Relaxed surfaces of W3Ru5B2 (P4/mbm)

Miller indices refer to the conventional cell with roughly a = 9.3 Å, c = 3.0 Å. A slab's termination, or an adsorbate's site, needn't be the most stable one. Unless it was free, the lattice is the bulk crystal's, which may come from another functional.

A (311) slab (20 B, 50 Ru and 30 W atoms), relaxed in r2SCAN with the first 37 atoms held:
100
Lattice="9.8859 0 0 -2.4863 12.5337 0 0 0 24.5902" pbc="T T F"
B 6.837 11.909 10.446
W 2.871 0.92 10.481
Ru 7.814 0.92 10.481
B 6.305 2.464 10.515
Ru 1.628 7.187 10.481
W 6.571 7.187 10.481
Ru 4.16 8.204 10.611
Ru 6.332 4.584 10.665
W 9.025 3.422 10.773
W 3.668 5.329 10.931
B 2.308 9.165 11.015
Ru 1.453 11.11 10.963
Ru 0.461 0.907 11.507
Ru 4.453 2.73 11.523
B 0.119 7.004 12.015
Ru 0.974 5.06 12.067
W -1.241 10.841 12.099
W 5.774 0.214 12.257
Ru 8.152 7.966 12.419
Ru 5.981 11.586 12.365
B 8.494 1.172 12.515
W 2.042 2.716 12.549
Ru 6.985 2.716 12.549
Ru 0.799 8.983 12.549
W 5.742 8.983 12.549
B 5.476 4.261 12.583
Ru 5.503 6.381 12.733
Ru 3.332 10.001 12.68
W 8.196 5.219 12.841
Ru 3.11 0.373 13.032
W 2.839 7.125 13
B 1.479 10.962 13.083
Ru -0.368 2.703 13.575
Ru 3.624 4.526 13.592
Ru 0.146 6.856 14.135
B -0.71 8.801 14.083
W 0.417 0.104 14.167
Ru -0.417 9.749 7.632
Ru 3.662 11.514 7.743
B 1.496 3.221 7.895
B 7.308 9.895 7.969
B 7.432 0.764 8.214
Ru 2.851 1.659 8.167
W 7.331 5.334 8.243
W 0.408 7.252 8.236
W 1.235 11.579 8.324
Ru -0.192 4.32 8.412
B 3.125 7.381 8.362
Ru 7.638 7.853 8.376
W 5.01 9.146 8.371
Ru 2.497 5.277 8.515
Ru 6.24 11.625 8.512
Ru 7.276 2.819 8.707
Ru 4.991 6.305 8.723
W -0.087 1.632 8.852
Ru 2.272 9.27 8.876
W 4.479 3.574 8.999
Ru 5.313 0.787 9.596
Ru -1.091 11.573 9.555
B 0.985 5.214 9.906
W -0.348 8.97 9.992
Ru 1.746 3.204 10.11
W 4.192 10.931 10.149
Ru -0.959 6.149 10.314
Ru 6.855 9.735 10.355
Ru 7.55 0.809 14.396
W 4.936 2.129 14.391
Ru 7.354 9.861 14.38
Ru 6.161 4.509 14.543
Ru -0.062 10.838 14.563
B 7.68 2.994 14.655
B 4.662 6.045 14.724
Ru 4.736 8.209 14.745
Ru 2.527 11.849 14.738
W 4.886 10.791 14.784
Ru 2.31 2.231 15.013
W 1.206 4.599 14.992
W 7.329 7.121 14.992
W 1.902 9.003 15.113
B 3.112 0.237 15.225
Ru 8.585 4.732 15.577
Ru 2.764 6.554 15.577
W 9.341 1.822 16.108
Ru -0.678 8.728 16.133
W 4.114 3.8 16.258
Ru 6.663 2.553 16.392
Ru 6.644 11.627 16.377
Ru 1.592 0.21 16.62
Ru 5.465 6.312 16.572
Ru 4.29 1.12 16.691
W 0.453 6.288 16.658
W 6.566 9.004 16.658
W 4.169 12.439 16.737
Ru 3.626 9.843 16.759
W 1.136 10.816 16.813
B 6.253 4.454 16.877
B -1.361 10.604 16.864
Ru 1.021 3.391 17.134
B 4.477 8.035 17.067
B 2.643 2.178 17.284

A (201) slab (20 B, 50 Ru and 30 W atoms), relaxed in r2SCAN with the first 38 atoms held:
100
Lattice="9.4624 0 0 0 11.0594 0 0 0 26.9852" pbc="T T F"
W 1.698 0.368 11.389
Ru 2.085 3.12 11.397
W 3.033 5.898 11.389
Ru 2.646 8.65 11.397
B 5.875 5.423 11.676
B 8.319 10.953 11.676
Ru 8.78 1.92 12.123
Ru 5.414 7.45 12.123
W 0 4.445 12.268
W 4.731 9.975 12.268
Ru 4.048 1.44 12.413
Ru 0.683 6.97 12.413
B 3.588 3.467 12.86
B 1.144 8.996 12.86
Ru 6.817 0.24 13.139
W 6.429 2.992 13.147
Ru 7.377 5.77 13.139
W 7.764 8.522 13.147
Ru 4.731 5.186 13.493
Ru 0 10.716 13.493
W 1.698 1.85 13.838
Ru 2.085 4.602 13.846
W 3.033 7.379 13.838
Ru 2.646 10.131 13.846
B 8.319 1.375 14.125
B 5.875 6.905 14.125
Ru 8.78 3.402 14.572
Ru 5.414 8.931 14.572
W 4.731 0.397 14.717
W 0 5.927 14.717
Ru 4.048 2.922 14.862
Ru 0.683 8.452 14.862
B 3.588 4.948 15.309
B 1.144 10.478 15.309
Ru 6.817 1.722 15.588
W 6.429 4.474 15.596
Ru 7.377 7.252 15.588
W 7.764 10.004 15.596
W 4.741 7.316 7.449
Ru 1.161 4.054 7.738
Ru 3.481 9.68 7.673
B 4.126 0.503 7.794
B 0.619 5.975 7.82
Ru 7.346 2.645 8.455
W 7.858 5.46 8.475
Ru 6.939 8.107 8.484
W 6.351 10.926 8.5
B 5.753 4.087 8.591
B 8.479 9.61 8.613
Ru 4.8 2.174 8.697
Ru 0.038 7.708 8.693
Ru 2.723 6.732 8.856
Ru 2.113 1.34 8.97
W 3.158 4.207 9.097
W 1.546 9.818 9.153
W 0.045 2.836 9.531
Ru 5.463 5.893 9.61
W 4.672 8.44 9.567
Ru 8.783 0.354 9.657
Ru 0.637 5.36 10.05
Ru 4.094 10.926 10.041
B 3.563 1.966 10.342
B 1.231 7.468 10.344
W 6.417 1.394 10.595
W 7.834 6.9 10.626
Ru 7.41 4.152 10.761
Ru 6.793 9.714 10.757
Ru 4.768 3.685 11.118
Ru 9.423 9.188 11.127
Ru 0.037 1.157 15.867
Ru 4.692 6.713 15.858
Ru 2.678 0.69 16.224
Ru 2.062 6.187 16.228
W 1.686 3.448 16.391
W 3.103 9.001 16.359
B 8.294 2.876 16.643
B 5.962 8.434 16.642
Ru 8.825 4.975 16.944
Ru 5.368 10.541 16.935
Ru 4.052 4.488 17.328
W 9.403 7.462 17.418
Ru 0.731 10.009 17.375
W 4.776 2.006 17.455
W 6.277 6.084 17.832
W 7.889 0.635 17.888
Ru 6.844 3.502 18.016
Ru 7.454 9.169 18.129
Ru 0.069 2.668 18.288
Ru 4.769 8.193 18.292
B 1.022 0.755 18.395
B 3.748 6.291 18.373
Ru 2.614 2.197 18.53
W 1.62 4.975 18.486
Ru 2.208 7.795 18.502
W 3.127 10.442 18.51
Ru 5.893 0.788 19.247
B 8.857 4.339 19.191
B 5.35 9.926 19.165
Ru 8.213 6.221 19.312
W 0.01 8.585 19.536

A (110) slab (20 B, 50 Ru and 30 W atoms), relaxed in r2SCAN with the first 30 atoms held:
100
Lattice="2.8624 0 0 0 39.0145 0 0 0 26.2149" pbc="T T F"
W 0 17.3 11.048
B 0 9.495 11.052
Ru 1.431 31.003 11.523
B 0 26.632 11.645
Ru 1.431 1.147 11.96
W 0 20.655 11.96
B 0 14.678 12.275
Ru 1.431 10.307 12.397
W 0 24.009 12.872
B 0 31.814 12.868
Ru 1.431 5.581 13.001
W 0 28.923 13.019
Ru 1.431 33.383 12.951
Ru 1.431 13.332 13.087
Ru 1.431 16.065 13.107
Ru 1.431 18.797 13.128
W 0 35.572 13.107
W 0 3.207 13.195
Ru 1.431 26.549 13.214
B 0 0.315 13.347
W 0 8.12 13.343
Ru 1.431 37.761 13.264
Ru 1.431 21.823 13.818
B 0 17.452 13.94
W 0 11.475 14.255
Ru 1.431 30.982 14.255
B 0 5.498 14.57
Ru 1.431 1.127 14.692
W 0 14.829 15.167
B 0 22.634 15.163
W 0 0.429 7.309
Ru 1.431 5.846 8.001
Ru 1.431 28.323 7.994
B 0 33.229 8.151
W 0 14.964 8.311
Ru 1.431 24.165 8.372
W 0 3.707 8.61
B 0 11.343 8.559
Ru 1.431 34.664 8.636
Ru 1.431 37.672 8.608
W 0 21.798 8.74
W 0 7.879 8.807
Ru 1.431 12.816 8.774
Ru 1.431 17.106 8.889
B 0 18.615 8.865
W 0 26.404 8.915
Ru 1.431 31.928 8.864
Ru 1.431 1.411 9.187
B 0 36.195 9.212
W 0 29.826 9.467
Ru 1.431 10.135 9.559
Ru 1.431 19.827 9.771
B 0 23.902 9.841
W 0 5.763 10.33
B 0 2.1 10.646
Ru 1.431 14.839 10.621
W 0 33.391 10.626
W 0 38.259 10.746
Ru 1.431 28.02 10.81
Ru 1.431 3.626 10.934
Ru 1.431 22.55 10.879
Ru 1.431 25.203 10.867
Ru 1.431 35.997 10.916
W 0 12.321 10.972
Ru 1.431 7.886 11.123
Ru 1.431 24.253 15.084
Ru 1.431 9.575 15.287
W 0 19.83 15.267
Ru 1.431 28.535 15.277
Ru 1.431 35.204 15.289
Ru 1.431 4.123 15.396
Ru 1.431 6.921 15.352
W 0 32.893 15.442
Ru 1.431 17.347 15.582
W 0 37.773 15.592
B 0 30.137 15.717
W 0 26.4 15.831
Ru 1.431 12.668 16.053
B 0 8.288 16.298
Ru 1.431 22.025 16.667
W 0 2.348 16.761
Ru 1.431 30.837 16.995
B 0 34.933 17.075
Ru 1.431 0.235 17.344
W 0 5.845 17.332
W 0 10.61 17.422
Ru 1.431 15.048 17.38
W 0 24.3 17.395
Ru 1.431 19.353 17.467
W 0 28.467 17.532
Ru 1.431 33.512 17.477
Ru 1.431 36.508 17.568
Ru 1.431 8.221 17.735
B 0 13.458 17.654
B 0 20.826 17.683
W 0 17.168 17.828
B 0 37.941 18.045
Ru 1.431 3.885 18.192
Ru 1.431 26.316 18.18
Ru 1.431 12.352 18.672

A (311) slab (20 B, 50 Ru and 30 W atoms), relaxed in r2SCAN with the first 34 atoms held:
100
Lattice="9.8859 0 0 -2.4863 12.5337 0 0 0 25.0657" pbc="T T F"
Ru 6.332 4.584 10.649
Ru 4.16 8.204 10.595
W 9.025 3.422 10.756
W 3.668 5.329 10.915
Ru 1.453 11.11 10.947
B 2.308 9.165 10.999
Ru 0.461 0.907 11.49
Ru 4.453 2.73 11.507
B 0.119 7.004 11.999
Ru 0.974 5.06 12.05
W -1.241 10.841 12.082
W 5.774 0.214 12.241
Ru 5.981 11.586 12.349
Ru 8.152 7.966 12.402
B 8.494 1.172 12.499
W 2.042 2.716 12.533
Ru 6.985 2.716 12.533
Ru 0.799 8.983 12.533
W 5.742 8.983 12.533
B 5.476 4.261 12.567
Ru 5.503 6.381 12.717
Ru 3.332 10.001 12.663
W 8.196 5.219 12.825
Ru 3.11 0.373 13.015
W 2.839 7.125 12.983
B 1.479 10.962 13.067
Ru -0.368 2.703 13.559
Ru 3.624 4.526 13.575
Ru 0.146 6.856 14.119
B -0.71 8.801 14.067
W 0.417 0.104 14.151
W 4.945 2.01 14.309
Ru 7.639 0.849 14.417
Ru 7.324 9.762 14.471
B 1.452 3.227 7.844
Ru 3.687 11.498 7.76
Ru 2.979 1.867 8.005
B 7.477 0.774 8.14
B 7.297 9.886 8.144
W 7.311 5.34 8.244
W 0.46 7.183 8.262
B 3.094 7.374 8.285
W 1.254 11.549 8.334
Ru -0.204 4.313 8.402
Ru 7.807 7.92 8.373
W 4.996 9.126 8.36
Ru 2.504 5.253 8.493
Ru 6.228 11.609 8.502
Ru 7.289 2.806 8.689
Ru 4.947 6.302 8.674
W -0.112 1.624 8.846
Ru 2.249 9.244 8.889
W 4.532 3.564 8.971
Ru -1.057 11.507 9.49
Ru 5.337 0.722 9.582
B 0.982 5.207 9.885
W -0.272 9.012 9.915
Ru 1.757 3.189 10.078
W 4.222 10.888 10.145
W 2.878 0.878 10.211
Ru -0.958 6.134 10.313
W 6.542 7.14 10.368
Ru 6.875 9.726 10.355
B 6.882 11.89 10.4
Ru 7.847 0.915 10.519
B 6.303 2.411 10.453
Ru 1.665 7.147 10.515
Ru 6.123 4.518 14.547
B 7.668 3.022 14.613
Ru -0.067 10.82 14.551
B 4.602 6.077 14.666
Ru 4.609 8.241 14.71
W 4.942 10.826 14.698
Ru 2.556 11.833 14.753
W 1.207 4.555 14.855
W 7.262 7.079 14.92
Ru 2.327 2.243 14.988
B 3.102 0.225 15.181
W 1.87 8.954 15.151
Ru 8.633 4.711 15.484
Ru 2.655 6.459 15.576
W 9.439 1.869 16.095
W 4.197 3.809 16.219
Ru -0.651 8.723 16.177
Ru 6.681 2.627 16.376
Ru 6.537 11.664 16.392
Ru 1.58 0.18 16.573
Ru 5.256 6.358 16.564
Ru 4.288 1.12 16.663
W 0.344 6.417 16.731
W 6.488 8.841 16.706
Ru 3.677 10.047 16.693
W 6.659 0.092 16.821
B -1.495 10.593 16.781
W 1.138 10.784 16.803
B 6.494 4.659 16.926
B 4.187 8.08 16.922
Ru 1.105 3.566 17.061
B 2.632 2.206 17.222
Ru 7.797 6.469 17.306

A (110) slab (20 B, 50 Ru and 30 W atoms), relaxed in r2SCAN with the first 31 atoms held:
100
Lattice="2.8624 0 0 0 39.0145 0 0 0 25.8995" pbc="T T F"
W 0 12.387 10.9
Ru 1.431 35.729 10.919
Ru 1.431 7.926 10.969
W 0 17.3 11.048
B 0 9.495 11.052
Ru 1.431 31.003 11.523
B 0 26.632 11.645
Ru 1.431 1.147 11.96
W 0 20.655 11.96
B 0 14.678 12.275
Ru 1.431 10.307 12.397
W 0 24.009 12.872
B 0 31.814 12.868
Ru 1.431 5.581 13.001
W 0 28.923 13.019
Ru 1.431 33.383 12.951
Ru 1.431 13.332 13.087
Ru 1.431 16.065 13.107
Ru 1.431 18.797 13.128
W 0 35.572 13.107
W 0 3.207 13.195
Ru 1.431 26.549 13.214
B 0 0.315 13.347
W 0 8.12 13.343
Ru 1.431 37.761 13.264
Ru 1.431 21.823 13.818
B 0 17.452 13.94
W 0 11.475 14.255
Ru 1.431 30.982 14.255
B 0 5.498 14.57
Ru 1.431 1.127 14.692
W 0 0.295 7.378
Ru 1.431 19.792 7.534
Ru 1.431 5.817 7.959
Ru 1.431 28.238 8.013
B 0 33.13 8.107
W 0 15.01 8.357
B 0 11.351 8.512
Ru 1.431 23.914 8.48
W 0 3.681 8.607
B 0 18.698 8.556
Ru 1.431 34.572 8.561
W 0 7.888 8.738
Ru 1.431 12.845 8.704
Ru 1.431 37.556 8.701
Ru 1.431 17.107 8.829
W 0 21.527 8.789
Ru 1.431 31.833 8.822
W 0 26.279 8.879
Ru 1.431 1.377 9.202
B 0 36.065 9.227
Ru 1.431 10.202 9.55
W 0 29.754 9.459
B 0 23.841 9.917
Ru 1.431 19.47 10.158
W 0 5.765 10.281
B 0 2.102 10.643
Ru 1.431 14.802 10.624
W 0 33.296 10.579
Ru 1.431 27.999 10.821
W 0 38.15 10.824
Ru 1.431 3.631 10.931
Ru 1.431 22.554 10.925
Ru 1.431 25.207 10.865
W 0 14.722 15.033
Ru 1.431 24.267 15.085
B 0 22.69 15.185
Ru 1.431 9.574 15.292
W 0 19.793 15.259
Ru 1.431 28.534 15.277
Ru 1.431 35.192 15.287
Ru 1.431 4.096 15.397
Ru 1.431 6.93 15.355
W 0 32.89 15.433
Ru 1.431 17.326 15.573
W 0 37.751 15.61
B 0 30.133 15.715
W 0 26.405 15.843
B 0 8.214 16.404
Ru 1.431 12.233 16.46
Ru 1.431 22.009 16.656
W 0 2.302 16.75
Ru 1.431 30.833 16.995
B 0 34.911 17.076
Ru 1.431 14.999 17.212
W 0 5.695 17.287
B 0 13.504 17.276
Ru 1.431 0.208 17.356
W 0 24.295 17.396
W 0 10.249 17.476
Ru 1.431 19.319 17.459
W 0 28.467 17.536
Ru 1.431 33.491 17.478
Ru 1.431 36.486 17.573
B 0 20.792 17.656
Ru 1.431 7.87 17.901
W 0 17.134 17.854
B 0 37.915 18.068
Ru 1.431 3.793 18.233
Ru 1.431 26.315 18.19

A (221) slab (20 B, 50 Ru and 30 W atoms), relaxed in r2SCAN with the first 34 atoms held:
100
Lattice="11.0594 0 0 2.9633 10.655 0 0 0 25.5786" pbc="T T F"
Ru 3.61 1.497 10.781
Ru 9.421 8.404 10.781
Ru 5.571 6.691 11.039
Ru 3.891 8.902 11.039
W 6.643 9.249 11.21
B 3.545 6.895 11.648
Ru 5.874 0.261 11.684
B 11.166 4.282 11.72
Ru 1.826 5.589 11.684
W 8.067 1.928 12.158
Ru 10.819 2.276 12.329
Ru 9.14 4.486 12.329
Ru 5.289 2.773 12.586
Ru 11.101 9.68 12.586
B 4.154 0.986 12.771
W 2.538 3.114 12.771
W 6.614 5.026 12.771
W 10.691 6.938 12.771
B 9.075 9.066 12.771
W 13.626 10.353 12.771
Ru 2.128 0.371 12.956
Ru 7.939 7.278 12.956
Ru 4.089 5.565 13.214
Ru 2.41 7.776 13.214
W 5.162 8.124 13.385
B 2.063 5.769 13.823
B 9.684 3.157 13.895
Ru 11.403 4.463 13.859
Ru 7.355 9.79 13.859
W 6.586 0.802 14.332
Ru 9.337 1.15 14.504
Ru 7.658 3.36 14.504
Ru 3.808 1.648 14.761
Ru 9.619 8.555 14.761
B 3.439 6.814 7.593
W 11.128 4.254 8.111
Ru 2.945 4.577 8.133
Ru 12.21 6.938 8.133
B 9.326 0.207 8.195
B 6.747 3.602 8.195
B 4.771 7.827 8.186
Ru 10.823 1.579 8.359
W 2.468 1.844 8.389
Ru 8.469 4.676 8.359
W 9.449 7.211 8.389
W 5.45 5.544 8.583
W 2.754 9.093 8.583
Ru 4.989 2.717 8.661
Ru 10.966 9.406 8.661
Ru 6.898 7.856 8.929
Ru 5.369 9.868 8.929
W 8.111 10.364 9.199
Ru 7.504 1.5 9.493
B 1.626 5.437 9.465
Ru 3.293 6.704 9.675
W 9.656 3.135 9.974
Ru 1.424 3.389 10.21
Ru 10.658 5.791 10.21
W 1.111 0.838 10.348
W 8.116 6.173 10.348
Ru 9.63 0.173 10.459
B 5.677 2.059 10.468
Ru 6.795 3.904 10.459
W 4.109 4.308 10.547
W 12.263 8.131 10.547
B 10.516 10.245 10.468
W 0.984 1.937 14.994
W 5.127 3.828 15.022
W 9.141 5.756 14.994
B 7.523 7.927 14.984
W 12.073 9.242 15.022
B 5.605 10.452 14.984
Ru 6.381 6.085 15.061
Ru 3.524 9.845 15.061
Ru 2.639 4.224 15.372
Ru 11.788 6.738 15.372
W 3.549 6.899 15.635
Ru 9.881 3.306 15.952
B 11.628 4.634 16.049
Ru 5.79 8.601 15.958
B 8.115 1.965 16.157
W 8.036 10.308 16.325
Ru 5.991 2.109 16.617
Ru 10.649 10.534 16.617
Ru 2.187 0.564 16.854
Ru 8.141 7.283 16.854
W 10.557 0.869 16.968
W 7.714 4.61 16.968
Ru 4.832 4.923 17.155
Ru 13.049 8.663 17.155
W 3.602 2.657 17.323
W 10.537 8.086 17.323
Ru 1.075 3.151 17.406
Ru 10.335 5.519 17.406
B 6.213 6.544 17.38
B 3.922 9.56 17.38
W 2.154 5.839 17.458
Ru 4.272 7.448 17.918
Ru 8.527 2.277 18.091
B 10.104 3.476 18.149
